Relaxed crystal structures

Ba3Sn2O7 (I4/mmm), relaxed in r2SCANh:
{"group": "I4/mmm", "cell": {"a": 4.135, "c": 21.521}, "sites": [["Ba", "2a", 0, 0, 0], ["Ba", "4e", 0, 0, 0.1852], ["Sn", "4e", 0, 0, 0.4039], ["O", "2b", 0, 0, 0.5], ["O", "4e", 0, 0, 0.3086], ["O", "8g", 0, 0.5, 0.0951]]}

BaSr2O3 (P-3m1), relaxed in r2SCANh:
{"group": "P-3m1", "cell": {"a": 3.726, "c": 9.181}, "sites": [["Ba", "1a", 0, 0, 0], ["Sr", "2d", "1/3", "2/3", 0.3404], ["O", "1b", 0, 0, 0.5], ["O", "2d", "1/3", "2/3", 0.819]]}

Ba4SrO5 (I4/m), relaxed in r2SCANh:
{"group": "I4/m", "cell": {"a": 8.634, "c": 5.463}, "sites": [["Ba", "8h", 0.2024, 0.3984, 0], ["Sr", "2a", 0, 0, 0], ["O", "2b", 0, 0, 0.5], ["O", "8h", 0.0954, 0.7135, 0]]}

Ba4SrO5 (R-3m), relaxed in r2SCANh:
{"group": "R-3m", "cell": {"a": 3.854, "c": 47.404}, "sites": [["Sr", "3a", 0, 0, 0], ["Ba", "6c", 0, 0, 0.2008], ["Ba", "6c", 0, 0, 0.3976], ["O", "6c", 0, 0, 0.0984], ["O", "6c", 0, 0, 0.3031], ["O", "3b", 0, 0, 0.5]]}

MgGeO3 (R3c), relaxed in r2SCANh:
{"group": "R3c", "cell": {"a": 4.973, "c": 13.093}, "sites": [["Mg", "6a", 0, 0, 0.29], ["Ge", "6a", 0, 0, 0.0024], ["O", "18b", 0.0533, 0.3484, 0.0706]]}
